Relaxed structures from a DFT study of Tl on C's site at the coherent twin boundary on (111) in C (Fd-3m)

They can include metastable forms and reference structures, such as a clean host or a free molecule. Learned potentials proposed many of the starting structures, and made any amorphous part.

A guest at one site (C431Tl, charge -1), relaxed in r2SCAN:
432
Lattice="7.5515 -4.3599 0 0 8.7197 0 0 0 37.0507" pbc="T T T"
C 6.292 -2.179 1.483
C 0.002 0.001 1.479
C 2.517 0 1.486
C 5.032 0.001 1.479
C 7.55 0.001 1.483
C 1.259 2.18 1.486
C 3.775 2.18 1.486
C 6.294 2.181 1.483
C 2.517 4.357 1.479
C 5.036 4.36 1.483
C 1.259 6.538 1.483
C 3.776 6.538 1.483
C 5.034 -2.907 1.997
C 1.259 -0.727 1.996
C 3.776 -0.727 1.996
C 6.287 -0.723 1.991
C 0 1.453 1.996
C 2.517 1.453 2.003
C 5.034 1.453 1.996
C 1.258 3.633 1.996
C 3.776 3.633 1.996
C 6.299 3.637 1.991
C 0 5.813 1.997
C 2.517 5.806 1.991
C 5.034 -2.907 3.537
C 7.549 -2.904 3.534
C 3.774 -0.731 3.534
C 6.283 -0.721 3.524
C 2.517 1.453 3.547
C 5.037 1.456 3.534
C 1.255 3.634 3.534
C 3.78 3.634 3.534
C 6.303 3.639 3.524
C 0 5.813 3.537
C 2.517 5.802 3.524
C 1.26 7.989 3.534
C 6.296 -3.63 4.049
C 5.03 -1.452 4.049
C 7.531 -1.442 4.028
C 6.29 0.73 4.049
C 5.055 2.918 4.028
C 1.257 5.082 4.049
C 3.777 5.082 4.049
C 2.517 7.243 4.028
C 0.004 7.267 4.049
C 1.257 0.726 4.057
C 3.778 0.726 4.057
C 2.517 2.909 4.057
C 7.521 -1.436 5.547
C 5.065 2.924 5.547
C 2.517 7.231 5.547
C 6.294 -3.627 5.594
C 5.028 -1.456 5.594
C 1.25 0.722 5.6
C 3.784 0.722 5.6
C 6.292 0.733 5.594
C 2.517 2.916 5.6
C 1.253 5.082 5.594
C 3.781 5.082 5.594
C 0.006 7.264 5.594
C 6.277 -2.174 6.105
C 2.517 -0.071 6.076
C 5.035 -0.001 6.115
C 7.538 0.011 6.105
C 1.197 2.216 6.076
C 3.838 2.216 6.076
C 6.309 2.186 6.105
C 2.517 4.361 6.115
C 5.048 4.371 6.105
C 7.551 4.359 6.115
C 1.256 6.523 6.105
C 3.778 6.523 6.105
C 2.517 -0.347 7.542
C 0.958 2.354 7.542
C 4.076 2.354 7.542
C 6.235 -2.171 7.672
C 0.003 0.002 7.662
C 5.031 0.002 7.662
C 7.515 0.045 7.672
C 6.351 2.189 7.672
C 2.517 4.356 7.662
C 5.071 4.405 7.672
C 1.238 6.485 7.672
C 3.797 6.485 7.672
C 5.034 -2.907 8.185
C 7.475 -2.869 8.167
C 3.782 -0.812 8.167
C 6.274 -0.716 8.187
Tl 2.517 1.453 8.241
C 5.111 1.49 8.167
C 6.312 3.644 8.187
C 1.188 3.681 8.167
C 3.846 3.681 8.167
C 0 5.813 8.185
C 2.517 5.791 8.187
C 1.252 7.908 8.167
C 5.034 -2.907 9.771
C 7.546 -2.896 9.775
C 3.769 -0.737 9.775
C 6.287 -0.723 9.767
C 5.04 1.464 9.775
C 1.246 3.633 9.775
C 3.788 3.633 9.775
C 6.299 3.637 9.767
C 0 5.813 9.771
C 2.517 5.806 9.767
C 1.265 7.983 9.775
C 2.517 1.453 10.163
C 6.29 -2.176 10.293
C 0.003 0.002 10.281
C 5.031 0.002 10.281
C 7.547 0.001 10.293
C 6.296 2.183 10.293
C 2.517 4.356 10.281
C 5.039 4.361 10.293
C 1.26 6.535 10.293
C 3.774 6.535 10.293
C 2.517 -0.023 10.384
C 1.238 2.192 10.384
C 3.796 2.191 10.385
C 6.288 -2.176 11.844
C 0.001 0.001 11.838
C 5.033 0.001 11.838
C 7.545 0.002 11.844
C 6.297 2.184 11.844
C 2.517 4.359 11.838
C 5.04 4.362 11.844
C 1.26 6.534 11.844
C 3.774 6.534 11.844
C 2.517 -0.041 11.896
C 1.223 2.201 11.896
C 3.811 2.201 11.896
C 6.294 -3.631 12.354
C 5.031 -1.454 12.354
C 7.533 -1.443 12.387
C 1.25 0.722 12.377
C 3.784 0.722 12.377
C 6.292 0.729 12.354
C 2.517 2.916 12.377
C 5.052 2.917 12.387
C 1.257 5.084 12.354
C 3.777 5.084 12.354
C 2.517 7.246 12.387
C 0.003 7.266 12.354
C 6.294 -3.632 13.9
C 5.032 -1.453 13.9
C 7.539 -1.446 13.915
C 1.254 0.724 13.909
C 3.78 0.724 13.909
C 6.291 0.728 13.9
C 2.517 2.912 13.909
C 5.046 2.913 13.915
C 1.258 5.085 13.9
C 3.776 5.085 13.9
C 0.002 7.267 13.9
C 2.517 7.253 13.915
C 5.034 -2.907 14.412
C 7.548 -2.905 14.42
C 3.776 -0.731 14.42
C 6.287 -0.724 14.421
C 2.517 1.453 14.416
C 5.037 1.455 14.42
C 1.255 3.635 14.42
C 3.779 3.635 14.42
C 6.298 3.636 14.421
C 0 5.813 14.412
C 2.517 5.807 14.421
C 1.258 7.989 14.42
C 5.034 -2.907 15.953
C 7.55 -2.906 15.957
C 3.776 -0.728 15.957
C 6.289 -0.725 15.958
C 2.517 1.453 15.955
C 5.035 1.454 15.957
C 1.257 3.634 15.957
C 3.777 3.634 15.957
C 6.296 3.635 15.958
C 0 5.813 15.953
C 2.517 5.809 15.958
C 1.258 7.991 15.957
C 6.291 -2.179 16.468
C 0.001 0 16.471
C 2.517 -0.001 16.468
C 5.033 0 16.471
C 7.55 0.001 16.468
C 1.258 2.18 16.468
C 3.776 2.18 16.468
C 6.294 2.181 16.468
C 2.517 4.359 16.471
C 5.035 4.361 16.468
C 1.258 6.538 16.468
C 3.775 6.538 16.468
C 6.292 -2.18 18.006
C 0 0 18.007
C 2.517 0 18.006
C 5.033 0 18.007
C 7.55 0 18.006
C 1.258 2.18 18.006
C 3.775 2.18 18.006
C 6.293 2.18 18.006
C 2.517 4.359 18.007
C 5.034 4.36 18.006
C 1.258 6.539 18.006
C 3.775 6.539 18.006
C 6.293 -3.633 18.519
C 2.517 -1.454 18.518
C 5.034 -1.453 18.519
C 7.551 -1.453 18.518
C 1.258 0.727 18.519
C 3.775 0.727 18.519
C 6.292 0.727 18.519
C 2.517 2.906 18.519
C 5.034 2.907 18.518
C 1.258 5.086 18.519
C 3.775 5.086 18.519
C 0 7.266 18.519
C 6.292 -3.633 20.056
C 2.517 -1.454 20.056
C 5.034 -1.453 20.056
C 1.258 0.727 20.056
C 3.775 0.727 20.056
C 6.292 0.727 20.056
C -0.001 2.907 20.056
C 2.517 2.906 20.056
C 5.034 2.907 20.056
C 1.258 5.086 20.056
C 3.775 5.086 20.056
C 0 7.266 20.056
C 5.034 -2.907 20.569
C 1.258 -0.727 20.569
C 3.775 -0.727 20.569
C 6.292 -0.727 20.569
C 0 1.453 20.569
C 2.517 1.453 20.569
C 5.034 1.453 20.569
C 1.258 3.633 20.569
C 3.775 3.633 20.569
C 6.292 3.633 20.569
C -0.001 5.813 20.569
C 2.517 5.813 20.569
C 5.034 -2.907 22.106
C 1.258 -0.727 22.106
C 3.775 -0.727 22.106
C 6.292 -0.727 22.106
C -0.001 1.453 22.106
C 2.517 1.453 22.106
C 5.034 1.453 22.106
C 1.258 3.633 22.106
C 3.775 3.633 22.106
C 6.292 3.633 22.106
C -0.001 5.813 22.106
C 2.517 5.813 22.106
C 3.775 -2.18 22.618
C 6.292 -2.18 22.618
C -0.001 0 22.618
C 2.517 0 22.619
C 5.034 0 22.618
C 1.258 2.18 22.619
C 3.775 2.18 22.619
C 6.292 2.18 22.618
C -0.001 4.36 22.618
C 2.517 4.36 22.618
C 5.034 4.36 22.618
C 1.258 6.54 22.618
C 3.775 -2.18 24.156
C 6.292 -2.18 24.156
C -0.001 0 24.156
C 2.517 0 24.156
C 5.034 0 24.156
C 1.258 2.18 24.156
C 3.775 2.18 24.156
C 6.292 2.18 24.156
C -0.001 4.36 24.156
C 2.517 4.36 24.156
C 5.034 4.36 24.156
C 1.258 6.54 24.156
C 6.292 -3.633 24.668
C 2.517 -1.453 24.668
C 5.034 -1.453 24.668
C 1.258 0.727 24.668
C 3.775 0.727 24.668
C 6.292 0.727 24.668
C -0.001 2.906 24.668
C 2.517 2.906 24.668
C 5.034 2.906 24.668
C 1.258 5.086 24.668
C 3.775 5.086 24.668
C -0.001 7.266 24.668
C 6.292 -3.633 26.204
C 2.517 -1.453 26.204
C 5.034 -1.453 26.204
C 1.258 0.727 26.204
C 3.775 0.727 26.204
C 6.292 0.727 26.204
C -0.001 2.906 26.204
C 2.517 2.906 26.204
C 5.034 2.906 26.204
C 1.258 5.086 26.204
C 3.775 5.086 26.204
C -0.001 7.266 26.204
C 5.034 -2.907 26.72
C 1.258 -0.727 26.72
C 3.775 -0.727 26.72
C 6.292 -0.727 26.72
C -0.001 1.453 26.72
C 2.517 1.453 26.72
C 5.034 1.453 26.72
C 1.258 3.633 26.72
C 3.775 3.633 26.72
C 6.292 3.633 26.72
C -0.001 5.813 26.72
C 2.517 5.813 26.72
C 5.034 -2.907 28.282
C 1.258 -0.727 28.282
C 3.775 -0.727 28.282
C 6.292 -0.727 28.282
C 0 1.453 28.282
C 2.517 1.453 28.282
C 5.034 1.453 28.282
C 1.258 3.633 28.282
C 3.775 3.633 28.282
C 6.292 3.633 28.282
C 0 5.813 28.282
C 2.517 5.813 28.282
C 6.292 -3.633 28.798
C 2.517 -1.453 28.798
C 5.034 -1.453 28.798
C 1.258 0.727 28.798
C 3.775 0.727 28.798
C 6.292 0.727 28.798
C 0 2.906 28.798
C 2.517 2.906 28.798
C 5.034 2.906 28.798
C 1.258 5.086 28.798
C 3.775 5.086 28.798
C 0 7.266 28.798
C 6.293 -3.633 30.334
C 2.517 -1.453 30.334
C 5.034 -1.453 30.334
C 1.258 0.727 30.334
C 3.775 0.727 30.334
C 6.293 0.727 30.334
C 0 2.906 30.334
C 2.517 2.906 30.334
C 5.034 2.906 30.334
C 1.258 5.086 30.334
C 3.775 5.086 30.334
C 0 7.266 30.334
C 3.775 -2.18 30.847
C 6.293 -2.18 30.847
C 0 0 30.847
C 2.517 0 30.847
C 5.034 0 30.847
C 1.258 2.18 30.847
C 3.775 2.18 30.847
C 6.293 2.18 30.847
C 0 4.36 30.847
C 2.517 4.36 30.847
C 5.034 4.36 30.847
C 1.258 6.54 30.847
C 3.775 -2.18 32.384
C 6.293 -2.18 32.384
C 0 0 32.384
C 2.517 0 32.384
C 5.034 0 32.384
C 1.258 2.18 32.384
C 3.775 2.18 32.384
C 6.293 2.18 32.384
C 0 4.36 32.384
C 2.517 4.36 32.384
C 5.034 4.36 32.384
C 1.258 6.54 32.384
C 5.034 -2.907 32.896
C 1.258 -0.727 32.896
C 3.775 -0.727 32.896
C 6.293 -0.727 32.897
C 0 1.453 32.896
C 2.517 1.453 32.896
C 5.034 1.453 32.896
C 1.258 3.633 32.896
C 3.775 3.633 32.896
C 6.293 3.633 32.897
C 0 5.813 32.896
C 2.517 5.813 32.897
C 5.034 -2.907 34.434
C 1.258 -0.727 34.434
C 3.775 -0.727 34.434
C 6.293 -0.727 34.434
C 0 1.453 34.434
C 2.517 1.453 34.433
C 5.034 1.453 34.434
C 1.258 3.633 34.434
C 3.776 3.633 34.434
C 6.293 3.633 34.434
C 0 5.813 34.434
C 2.517 5.813 34.434
C 6.293 -3.633 34.946
C 2.517 -1.453 34.947
C 5.034 -1.453 34.946
C 1.259 0.727 34.946
C 3.775 0.727 34.946
C 6.293 0.727 34.946
C 0 2.906 34.947
C 2.517 2.906 34.946
C 5.034 2.906 34.947
C 1.258 5.086 34.946
C 3.776 5.086 34.946
C 0 7.266 34.946
C 6.293 -3.633 36.483
C 2.517 -1.453 36.485
C 5.034 -1.453 36.483
C 1.259 0.727 36.483
C 3.775 0.727 36.483
C 6.293 0.727 36.483
C 0 2.906 36.485
C 2.517 2.906 36.483
C 5.034 2.906 36.485
C 1.258 5.086 36.483
C 3.776 5.086 36.483
C 0 7.266 36.483
C 3.776 -2.18 36.996
C 6.292 -2.18 36.996
C 0.001 0.001 36.995
C 2.517 0.001 36.998
C 5.033 0.001 36.995
C 1.259 2.18 36.998
C 3.775 2.18 36.998
C 6.293 2.18 36.996
C 0 4.36 36.996
C 2.517 4.358 36.995
C 5.034 4.36 36.996
C 1.258 6.539 36.996

A guest at one site (C431Tl, charge -1), relaxed in r2SCAN:
432
Lattice="7.5515 -4.3599 0 0 8.7197 0 0 0 37.0507" pbc="T T T"
C 3.771 -2.177 1.476
C 6.29 -2.177 1.478
C 0 0 1.483
C 2.521 0.001 1.478
C 5.034 0 1.484
C 1.262 2.182 1.478
C 3.781 2.183 1.476
C 6.292 2.176 1.478
C 0 4.354 1.476
C 2.517 4.36 1.484
C 5.031 4.361 1.478
C 1.259 6.536 1.478
C 5.023 -2.9 1.982
C 1.263 -0.729 1.99
C 3.776 -0.726 1.997
C 6.292 -0.727 1.997
C 0 1.459 1.99
C 2.529 1.46 1.982
C 5.035 1.453 1.997
C 1.259 3.633 1.997
C 3.776 3.634 1.997
C 6.289 3.631 1.99
C 0 5.8 1.982
C 2.516 5.813 1.997
C 5.017 -2.897 3.51
C 1.268 -0.732 3.523
C 3.777 -0.725 3.542
C 6.292 -0.727 3.542
C 0 1.464 3.523
C 2.534 1.463 3.51
C 5.035 1.452 3.542
C 1.26 3.633 3.542
C 3.775 3.635 3.542
C 6.284 3.628 3.523
C 0 5.794 3.51
C 2.517 5.812 3.542
C 6.256 -3.612 4.004
C 1.296 0.748 4.004
C 0 7.224 4.004
C 2.521 -1.455 4.056
C 5.032 -1.452 4.053
C 3.778 0.728 4.053
C 6.293 0.724 4.053
C 0 2.911 4.056
C 2.52 2.908 4.053
C 5.031 2.904 4.056
C 1.259 5.084 4.053
C 3.774 5.088 4.053
C 6.275 -3.623 5.518
C 1.277 0.737 5.518
C 0 7.246 5.518
C 2.524 -1.457 5.61
C 5.038 -1.454 5.607
C 3.774 0.724 5.607
C 6.291 0.73 5.607
C 0 2.915 5.61
C 2.513 2.906 5.607
C 5.028 2.903 5.61
C 1.26 5.09 5.607
C 3.778 5.083 5.607
C 0 0 5.73
C 3.786 -2.186 6.129
C 6.299 -2.171 6.122
C 2.522 -0.009 6.122
C 5.035 0 6.122
C 1.253 2.189 6.122
C 3.766 2.174 6.129
C 6.283 2.18 6.122
C 0 4.372 6.129
C 2.517 4.36 6.122
C 5.029 4.351 6.122
C 1.269 6.54 6.122
C 3.793 -2.19 7.685
C 6.282 -2.101 7.709
Tl 0 0 7.654
C 2.591 -0.03 7.709
C 5.035 0 7.677
C 6.23 2.131 7.709
C 3.759 2.17 7.685
C 1.27 2.259 7.709
C 4.961 4.33 7.709
C 0 4.38 7.685
C 2.517 4.36 7.677
C 1.322 6.491 7.709
C 5.037 -2.908 8.216
C 3.835 -0.73 8.195
C 6.267 -0.674 8.195
C 5.002 1.404 8.195
C 2.515 1.452 8.216
C 3.717 3.63 8.195
C 1.285 3.686 8.195
C 0 5.816 8.216
C 2.55 5.764 8.195
C 1.573 -0.908 8.358
C 0 1.816 8.358
C 5.979 3.452 8.358
C 5.039 -2.909 9.791
C 1.323 -0.763 9.828
C 3.795 -0.729 9.784
C 6.285 -0.709 9.784
C 5.023 1.438 9.784
C 0 1.527 9.828
C 2.513 1.451 9.791
C 3.757 3.631 9.784
C 6.229 3.596 9.828
C 1.267 3.651 9.784
C 0 5.818 9.791
C 2.529 5.798 9.784
C 3.781 -2.183 10.301
C 6.284 -2.159 10.33
C 0 0 10.31
C 2.54 -0.003 10.33
C 5.035 0 10.309
C 1.268 2.201 10.33
C 3.77 2.177 10.301
C 6.28 2.162 10.33
C 0 4.366 10.301
C 2.517 4.36 10.309
C 5.012 4.357 10.33
C 1.272 6.522 10.33
C 3.776 -2.18 11.848
C 0 0 11.843
C 3.776 2.18 11.848
C 0 4.36 11.848
C 6.285 -2.172 11.858
C 2.529 0.003 11.858
C 5.035 0 11.853
C 1.267 2.188 11.858
C 6.29 2.168 11.858
C 2.517 4.36 11.853
C 5.023 4.363 11.858
C 1.262 6.528 11.858
C 6.29 -3.631 12.361
C 2.52 -1.455 12.365
C 5.031 -1.451 12.369
C 1.262 0.729 12.361
C 3.78 0.729 12.369
C 6.293 0.722 12.369
C 0 2.91 12.365
C 2.521 2.909 12.369
C 5.032 2.905 12.365
C 1.259 5.082 12.369
C 3.772 5.088 12.369
C 0 7.263 12.361
C 6.292 -3.633 13.9
C 2.518 -1.454 13.903
C 5.032 -1.452 13.906
C 1.26 0.727 13.9
C 3.778 0.728 13.906
C 6.293 0.724 13.906
C 0 2.908 13.903
C 2.52 2.908 13.906
C 5.034 2.906 13.903
C 1.258 5.084 13.906
C 3.774 5.088 13.906
C 0 7.265 13.9
C 5.033 -2.906 14.416
C 1.259 -0.727 14.413
C 3.776 -0.726 14.418
C 6.293 -0.727 14.418
C 0 1.453 14.413
C 2.518 1.454 14.416
C 5.035 1.453 14.418
C 1.259 3.633 14.418
C 3.776 3.634 14.418
C 6.293 3.633 14.413
C 0 5.812 14.416
C 2.516 5.813 14.418
C 5.034 -2.906 15.953
C 1.259 -0.727 15.952
C 3.775 -0.726 15.954
C 6.293 -0.727 15.954
C 0 1.453 15.952
C 2.517 1.453 15.953
C 5.035 1.454 15.954
C 1.259 3.633 15.954
C 3.776 3.634 15.954
C 6.293 3.633 15.952
C 0 5.813 15.953
C 2.517 5.813 15.954
C 3.776 -2.18 16.466
C 6.293 -2.18 16.466
C 0 0 16.464
C 2.517 0 16.466
C 5.034 0 16.467
C 1.259 2.18 16.466
C 3.776 2.18 16.466
C 6.293 2.18 16.466
C 0 4.36 16.466
C 2.517 4.36 16.467
C 5.035 4.36 16.466
C 1.258 6.54 16.466
C 3.776 -2.18 18.003
C 6.293 -2.18 18.003
C 0 0 18.003
C 2.517 0 18.003
C 5.034 0 18.004
C 1.259 2.18 18.003
C 3.776 2.18 18.003
C 6.293 2.18 18.003
C 0 4.36 18.003
C 2.517 4.36 18.004
C 5.035 4.36 18.003
C 1.259 6.54 18.003
C 6.293 -3.633 18.516
C 2.517 -1.453 18.516
C 5.035 -1.453 18.516
C 1.259 0.727 18.516
C 3.776 0.727 18.516
C 6.293 0.727 18.516
C 0 2.906 18.516
C 2.517 2.907 18.516
C 5.035 2.907 18.516
C 1.259 5.087 18.516
C 3.776 5.087 18.516
C 0 7.267 18.516
C 6.293 -3.633 20.053
C 2.517 -1.453 20.053
C 5.035 -1.453 20.053
C 1.259 0.727 20.053
C 3.776 0.727 20.053
C 6.293 0.727 20.053
C 0 2.907 20.053
C 2.517 2.907 20.053
C 5.035 2.907 20.053
C 1.259 5.087 20.053
C 3.776 5.087 20.053
C 0 7.267 20.053
C 5.035 -2.907 20.566
C 1.259 -0.727 20.566
C 3.776 -0.727 20.566
C 6.293 -0.727 20.566
C 0 1.453 20.566
C 2.517 1.453 20.566
C 5.034 1.453 20.566
C 1.259 3.633 20.566
C 3.776 3.633 20.566
C 6.293 3.633 20.566
C 0 5.813 20.566
C 2.517 5.813 20.566
C 5.034 -2.907 22.103
C 1.259 -0.727 22.103
C 3.776 -0.727 22.103
C 6.293 -0.727 22.103
C 0 1.453 22.103
C 2.517 1.453 22.103
C 5.034 1.453 22.103
C 1.259 3.633 22.103
C 3.776 3.633 22.103
C 6.293 3.633 22.103
C 0 5.813 22.103
C 2.517 5.813 22.103
C 3.776 -2.18 22.615
C 6.293 -2.18 22.615
C 0 0 22.615
C 2.517 0 22.615
C 5.034 0 22.615
C 1.259 2.18 22.615
C 3.776 2.18 22.615
C 6.293 2.18 22.615
C 0 4.36 22.615
C 2.517 4.36 22.615
C 5.034 4.36 22.615
C 1.259 6.54 22.615
C 3.776 -2.18 24.152
C 6.293 -2.18 24.152
C 0 0 24.152
C 2.517 0 24.152
C 5.034 0 24.152
C 1.259 2.18 24.152
C 3.776 2.18 24.152
C 6.293 2.18 24.152
C 0 4.36 24.152
C 2.517 4.36 24.152
C 5.034 4.36 24.152
C 1.259 6.54 24.152
C 6.293 -3.633 24.665
C 2.517 -1.453 24.665
C 5.034 -1.453 24.665
C 1.259 0.727 24.665
C 3.776 0.727 24.665
C 6.293 0.727 24.665
C 0 2.907 24.665
C 2.517 2.907 24.665
C 5.034 2.907 24.665
C 1.259 5.087 24.665
C 3.776 5.087 24.665
C 0 7.266 24.665
C 6.293 -3.633 26.201
C 2.517 -1.453 26.201
C 5.034 -1.453 26.201
C 1.259 0.727 26.201
C 3.776 0.727 26.201
C 6.293 0.727 26.201
C 0 2.907 26.201
C 2.517 2.907 26.201
C 5.034 2.907 26.201
C 1.259 5.087 26.201
C 3.776 5.087 26.201
C 0 7.266 26.201
C 5.034 -2.907 26.717
C 1.259 -0.727 26.717
C 3.776 -0.727 26.717
C 6.293 -0.727 26.717
C 0 1.453 26.717
C 2.517 1.453 26.717
C 5.034 1.453 26.717
C 1.259 3.633 26.717
C 3.776 3.633 26.717
C 6.293 3.633 26.717
C 0 5.813 26.717
C 2.517 5.813 26.717
C 5.034 -2.907 28.278
C 1.259 -0.727 28.278
C 3.776 -0.727 28.278
C 6.293 -0.727 28.278
C 0 1.453 28.278
C 2.517 1.453 28.278
C 5.034 1.453 28.278
C 1.259 3.633 28.278
C 3.776 3.633 28.278
C 6.293 3.633 28.278
C 0 5.813 28.278
C 2.517 5.813 28.278
C 6.293 -3.633 28.794
C 2.517 -1.453 28.795
C 5.034 -1.453 28.795
C 1.259 0.727 28.794
C 3.776 0.727 28.795
C 6.293 0.727 28.795
C 0 2.907 28.795
C 2.517 2.907 28.795
C 5.034 2.907 28.795
C 1.259 5.087 28.795
C 3.776 5.087 28.795
C 0 7.266 28.794
C 6.293 -3.633 30.33
C 2.517 -1.453 30.33
C 5.034 -1.453 30.33
C 1.259 0.727 30.33
C 3.776 0.727 30.33
C 6.293 0.727 30.33
C 0 2.907 30.33
C 2.517 2.907 30.33
C 5.034 2.907 30.33
C 1.259 5.087 30.33
C 3.776 5.087 30.33
C 0 7.266 30.33
C 3.776 -2.18 30.843
C 6.293 -2.18 30.843
C 0 0 30.843
C 2.517 0 30.843
C 5.034 0 30.843
C 1.259 2.18 30.843
C 3.776 2.18 30.843
C 6.293 2.18 30.843
C 0 4.36 30.843
C 2.517 4.36 30.843
C 5.034 4.36 30.843
C 1.259 6.54 30.843
C 3.776 -2.18 32.38
C 6.293 -2.18 32.38
C 0 0 32.38
C 2.517 0 32.38
C 5.034 0 32.38
C 1.259 2.18 32.38
C 3.776 2.18 32.38
C 6.293 2.18 32.38
C 0 4.36 32.38
C 2.517 4.36 32.38
C 5.035 4.36 32.38
C 1.259 6.54 32.38
C 5.034 -2.907 32.893
C 1.258 -0.726 32.893
C 3.776 -0.726 32.893
C 6.293 -0.727 32.893
C 0 1.453 32.893
C 2.517 1.453 32.893
C 5.035 1.453 32.892
C 1.259 3.633 32.892
C 3.776 3.633 32.893
C 6.293 3.633 32.893
C 0 5.813 32.893
C 2.517 5.813 32.893
C 5.034 -2.906 34.43
C 1.258 -0.726 34.43
C 3.776 -0.726 34.43
C 6.293 -0.727 34.43
C 0 1.453 34.43
C 2.518 1.453 34.43
C 5.035 1.453 34.43
C 1.259 3.633 34.43
C 3.776 3.633 34.43
C 6.293 3.633 34.43
C 0 5.813 34.43
C 2.517 5.813 34.43
C 6.293 -3.633 34.943
C 2.517 -1.453 34.941
C 5.034 -1.453 34.942
C 1.259 0.727 34.943
C 3.776 0.727 34.942
C 6.293 0.726 34.942
C 0 2.906 34.941
C 2.518 2.907 34.942
C 5.035 2.907 34.941
C 1.259 5.086 34.942
C 3.775 5.087 34.942
C 0 7.266 34.943
C 6.293 -3.633 36.481
C 2.516 -1.453 36.478
C 5.033 -1.453 36.48
C 1.259 0.727 36.481
C 3.777 0.727 36.48
C 6.293 0.725 36.48
C 0 2.906 36.478
C 2.518 2.907 36.48
C 5.035 2.907 36.478
C 1.259 5.085 36.48
C 3.775 5.087 36.48
C 0 7.266 36.481
C 3.772 -2.178 36.99
C 6.292 -2.179 36.992
C 0 0 36.995
C 2.519 0 36.992
C 5.034 0 36.994
C 1.26 2.181 36.992
C 3.779 2.182 36.99
C 6.293 2.179 36.992
C 0 4.356 36.99
C 2.517 4.36 36.994
C 5.033 4.36 36.992
C 1.259 6.538 36.992
